Relaxed structures: Bi2SbSe3

In Bi2SbSe3, one Bi atom in 12 (site 2 of 2) was replaced by As or Sn. All runs used one cell of 36 atoms, in which the atoms and the lattice relaxed.

Bi2SbSe3 (P-3m1), relaxed in r2SCAN+D3(BJ) (our DFT code):
{"group": "P-3m1", "cell": {"a": 4.17, "c": 23.529}, "sites": [["Bi", "2c", 0, 0, 0.1244], ["Bi", "2d", "1/3", "2/3", 0.2869], ["Sb", "2d", "1/3", "2/3", 0.5333], ["Se", "2c", 0, 0, 0.3527], ["Se", "2d", "1/3", "2/3", 0.0594], ["Se", "2d", "1/3", "2/3", 0.7938]]}

Bi2SbSe3 (P-3m1), relaxed in rVV10 (our DFT code):
{"group": "P-3m1", "cell": {"a": 4.268, "c": 23.275}, "sites": [["Bi", "2c", 0, 0, 0.1221], ["Bi", "2d", "1/3", "2/3", 0.2885], ["Sb", "2d", "1/3", "2/3", 0.5343], ["Se", "2c", 0, 0, 0.3564], ["Se", "2d", "1/3", "2/3", 0.0553], ["Se", "2d", "1/3", "2/3", 0.794]]}

Bi2SbSe3 (P-3m1), relaxed in BEEF-vdW (VASP):
{"group": "P-3m1", "cell": {"a": 4.251, "c": 24.612}, "sites": [["Bi", "2c", 0, 0, 0.1306], ["Bi", "2d", "1/3", "2/3", 0.7108], ["Sb", "2d", "1/3", "2/3", 0.4675], ["Se", "2c", 0, 0, 0.353], ["Se", "2d", "1/3", "2/3", 0.2106], ["Se", "2d", "1/3", "2/3", 0.9322]]}

Bi2SbSe3 (P-3m1), relaxed in r2SCAN+D3(BJ)-ATM (our DFT code):
{"group": "P-3m1", "cell": {"a": 4.173, "c": 23.679}, "sites": [["Bi", "2c", 0, 0, 0.1247], ["Bi", "2d", "1/3", "2/3", 0.2864], ["Sb", "2d", "1/3", "2/3", 0.5331], ["Se", "2c", 0, 0, 0.3518], ["Se", "2d", "1/3", "2/3", 0.06], ["Se", "2d", "1/3", "2/3", 0.7939]]}

Bi2SbSe3 (P-3m1), relaxed in HSE06+D3(BJ) (our DFT code):
{"group": "P-3m1", "cell": {"a": 4.121, "c": 22.497}, "sites": [["Bi", "2c", 0, 0, 0.1233], ["Bi", "2d", "1/3", "2/3", 0.2906], ["Sb", "2d", "1/3", "2/3", 0.5347], ["Se", "2c", 0, 0, 0.3593], ["Se", "2d", "1/3", "2/3", 0.0555], ["Se", "2d", "1/3", "2/3", 0.7925]]}

As substituting for Bi (site 2 of 2) in Bi2SbSe3 (P-3m1), 1 in 12, relaxed in r2SCAN+D3(BJ) (our DFT code):
{"group": "P31m", "cell": {"a": 7.18, "c": 23.595}, "sites": [["As", "1a", 0, 0, 0.7042], ["Bi", "2b", "1/3", "2/3", 0.7171], ["Bi", "3c", 0, 0.3333, 0.2866], ["Bi", "3c", 0, 0.6663, 0.8739], ["Bi", "3c", 0, 0.6665, 0.1235], ["Sb", "1a", 0, 0, 0.472], ["Sb", "2b", "1/3", "2/3", 0.4669], ["Sb", "3c", 0, 0.3406, 0.5355], ["Se", "1a", 0, 0, 0.2057], ["Se", "1a", 0, 0, 0.9398], ["Se", "2b", "1/3", "2/3", 0.2055], ["Se", "2b", "1/3", "2/3", 0.9393], ["Se", "3c", 0, 0.3336, 0.058], ["Se", "3c", 0, 0.3372, 0.7923], ["Se", "3c", 0, 0.6671, 0.3528], ["Se", "3c", 0, 0.6981, 0.6509]]}

As substituting for Bi (site 2 of 2) in Bi2SbSe3 (P-3m1), 1 in 12, relaxed in rVV10 (our DFT code):
{"group": "P31m", "cell": {"a": 7.354, "c": 23.272}, "sites": [["As", "1a", 0, 0, 0.7033], ["Bi", "2b", "1/3", "2/3", 0.7144], ["Bi", "3c", 0, 0.3334, 0.2888], ["Bi", "3c", 0, 0.6656, 0.8757], ["Bi", "3c", 0, 0.6666, 0.1215], ["Sb", "1a", 0, 0, 0.4703], ["Sb", "2b", "1/3", "2/3", 0.4662], ["Sb", "3c", 0, 0.3391, 0.5365], ["Se", "1a", 0, 0, 0.2061], ["Se", "1a", 0, 0, 0.9431], ["Se", "2b", "1/3", "2/3", 0.206], ["Se", "2b", "1/3", "2/3", 0.9432], ["Se", "3c", 0, 0.3333, 0.0543], ["Se", "3c", 0, 0.3336, 0.7917], ["Se", "3c", 0, 0.6669, 0.3572], ["Se", "3c", 0, 0.6945, 0.6469]]}

As substituting for Bi (site 2 of 2) in Bi2SbSe3 (P-3m1), 1 in 12, relaxed in BEEF-vdW (VASP):
{"group": "P31m", "cell": {"a": 7.326, "c": 24.675}, "sites": [["As", "1a", 0, 0, 0.7013], ["Bi", "2b", "1/3", "2/3", 0.7149], ["Bi", "3c", 0, 0.3333, 0.2892], ["Bi", "3c", 0, 0.6662, 0.8678], ["Bi", "3c", 0, 0.6665, 0.1302], ["Sb", "1a", 0, 0, 0.4711], ["Sb", "2b", "1/3", "2/3", 0.4676], ["Sb", "3c", 0, 0.3385, 0.5339], ["Se", "1a", 0, 0, 0.2105], ["Se", "1a", 0, 0, 0.9313], ["Se", "2b", "1/3", "2/3", 0.2104], ["Se", "2b", "1/3", "2/3", 0.9307], ["Se", "3c", 0, 0.3335, 0.0672], ["Se", "3c", 0, 0.3393, 0.7879], ["Se", "3c", 0, 0.6669, 0.3532], ["Se", "3c", 0, 0.698, 0.6501]]}

As substituting for Bi (site 2 of 2) in Bi2SbSe3 (P-3m1), 1 in 12, relaxed in r2SCAN+D3(BJ)-ATM (our DFT code):
{"group": "P31m", "cell": {"a": 7.185, "c": 23.748}, "sites": [["As", "1a", 0, 0, 0.7046], ["Bi", "2b", "1/3", "2/3", 0.7177], ["Bi", "3c", 0, 0.3333, 0.2861], ["Bi", "3c", 0, 0.6664, 0.8737], ["Bi", "3c", 0, 0.6664, 0.1238], ["Sb", "1a", 0, 0, 0.472], ["Sb", "2b", "1/3", "2/3", 0.4671], ["Sb", "3c", 0, 0.3404, 0.5353], ["Se", "1a", 0, 0, 0.2056], ["Se", "1a", 0, 0, 0.9392], ["Se", "2b", "1/3", "2/3", 0.2053], ["Se", "2b", "1/3", "2/3", 0.9387], ["Se", "3c", 0, 0.3336, 0.0587], ["Se", "3c", 0, 0.3377, 0.7925], ["Se", "3c", 0, 0.6671, 0.3519], ["Se", "3c", 0, 0.6984, 0.6518]]}

As substituting for Bi (site 2 of 2) in Bi2SbSe3 (P-3m1), 1 in 12, relaxed in HSE06+D3(BJ) (our DFT code):
{"group": "P31m", "cell": {"a": 7.099, "c": 22.469}, "sites": [["As", "1a", 0, 0, 0.7015], ["Bi", "2b", "1/3", "2/3", 0.7123], ["Bi", "3c", 0, 0.3334, 0.291], ["Bi", "3c", 0, 0.6658, 0.8742], ["Bi", "3c", 0, 0.6666, 0.1225], ["Sb", "1a", 0, 0, 0.4713], ["Sb", "2b", "1/3", "2/3", 0.4656], ["Sb", "3c", 0, 0.3415, 0.5374], ["Se", "1a", 0, 0, 0.2074], ["Se", "1a", 0, 0, 0.9429], ["Se", "2b", "1/3", "2/3", 0.2073], ["Se", "2b", "1/3", "2/3", 0.9429], ["Se", "3c", 0, 0.332, 0.7898], ["Se", "3c", 0, 0.3334, 0.0539], ["Se", "3c", 0, 0.6671, 0.3604], ["Se", "3c", 0, 0.6963, 0.6444]]}

Sn substituting for Bi (site 2 of 2) in Bi2SbSe3 (P-3m1), 1 in 12, relaxed in r2SCAN+D3(BJ) (our DFT code) (doubtful):
{"group": "P31m", "cell": {"a": 7.208, "c": 23.403}, "sites": [["Bi", "2b", "1/3", "2/3", 0.7109], ["Bi", "3c", 0, 0.3332, 0.2875], ["Bi", "3c", 0, 0.6661, 0.8741], ["Bi", "3c", 0, 0.6664, 0.1235], ["Sb", "1a", 0, 0, 0.4707], ["Sb", "2b", "1/3", "2/3", 0.4689], ["Sb", "3c", 0, 0.3361, 0.5363], ["Se", "1a", 0, 0, 0.2072], ["Se", "1a", 0, 0, 0.9405], ["Se", "2b", "1/3", "2/3", 0.2069], ["Se", "2b", "1/3", "2/3", 0.9402], ["Se", "3c", 0, 0.3334, 0.0583], ["Se", "3c", 0, 0.3354, 0.7927], ["Se", "3c", 0, 0.6671, 0.6451], ["Se", "3c", 0, 0.6674, 0.3543], ["Sn", "1a", 0, 0, 0.7122]]}

Sn substituting for Bi (site 2 of 2) in Bi2SbSe3 (P-3m1), 1 in 12, relaxed in rVV10 (our DFT code):
{"group": "P31m", "cell": {"a": 7.369, "c": 23.279}, "sites": [["Bi", "2b", "1/3", "2/3", 0.7106], ["Bi", "3c", 0, 0.3332, 0.2882], ["Bi", "3c", 0, 0.6661, 0.8771], ["Bi", "3c", 0, 0.6664, 0.1208], ["Sb", "1a", 0, 0, 0.4683], ["Sb", "2b", "1/3", "2/3", 0.4672], ["Sb", "3c", 0, 0.3352, 0.5358], ["Se", "1a", 0, 0, 0.2065], ["Se", "1a", 0, 0, 0.9453], ["Se", "2b", "1/3", "2/3", 0.2062], ["Se", "2b", "1/3", "2/3", 0.945], ["Se", "3c", 0, 0.3333, 0.0539], ["Se", "3c", 0, 0.336, 0.7945], ["Se", "3c", 0, 0.6643, 0.6429], ["Se", "3c", 0, 0.6674, 0.3568], ["Sn", "1a", 0, 0, 0.7119]]}

Sn substituting for Bi (site 2 of 2) in Bi2SbSe3 (P-3m1), 1 in 12, relaxed in BEEF-vdW (VASP):
{"group": "P31m", "cell": {"a": 7.356, "c": 24.4}, "sites": [["Bi", "2b", "1/3", "2/3", 0.7083], ["Bi", "3c", 0, 0.3331, 0.29], ["Bi", "3c", 0, 0.666, 0.8681], ["Bi", "3c", 0, 0.6663, 0.1296], ["Sb", "1a", 0, 0, 0.4718], ["Sb", "2b", "1/3", "2/3", 0.4703], ["Sb", "3c", 0, 0.3359, 0.5359], ["Se", "1a", 0, 0, 0.2116], ["Se", "1a", 0, 0, 0.9323], ["Se", "2b", "1/3", "2/3", 0.2111], ["Se", "2b", "1/3", "2/3", 0.932], ["Se", "3c", 0, 0.3335, 0.0665], ["Se", "3c", 0, 0.3366, 0.7884], ["Se", "3c", 0, 0.6634, 0.644], ["Se", "3c", 0, 0.6674, 0.3547], ["Sn", "1a", 0, 0, 0.709]]}

Sn substituting for Bi (site 2 of 2) in Bi2SbSe3 (P-3m1), 1 in 12, relaxed in r2SCAN+D3(BJ)-ATM (our DFT code):
{"group": "P31m", "cell": {"a": 7.215, "c": 23.511}, "sites": [["Bi", "2b", "1/3", "2/3", 0.711], ["Bi", "3c", 0, 0.3332, 0.2873], ["Bi", "3c", 0, 0.666, 0.8736], ["Bi", "3c", 0, 0.6664, 0.1239], ["Sb", "1a", 0, 0, 0.4711], ["Sb", "2b", "1/3", "2/3", 0.4693], ["Sb", "3c", 0, 0.3361, 0.5364], ["Se", "1a", 0, 0, 0.2073], ["Se", "1a", 0, 0, 0.9397], ["Se", "2b", "1/3", "2/3", 0.207], ["Se", "2b", "1/3", "2/3", 0.9394], ["Se", "3c", 0, 0.3334, 0.059], ["Se", "3c", 0, 0.3355, 0.7925], ["Se", "3c", 0, 0.6672, 0.6456], ["Se", "3c", 0, 0.6673, 0.3537], ["Sn", "1a", 0, 0, 0.7123]]}
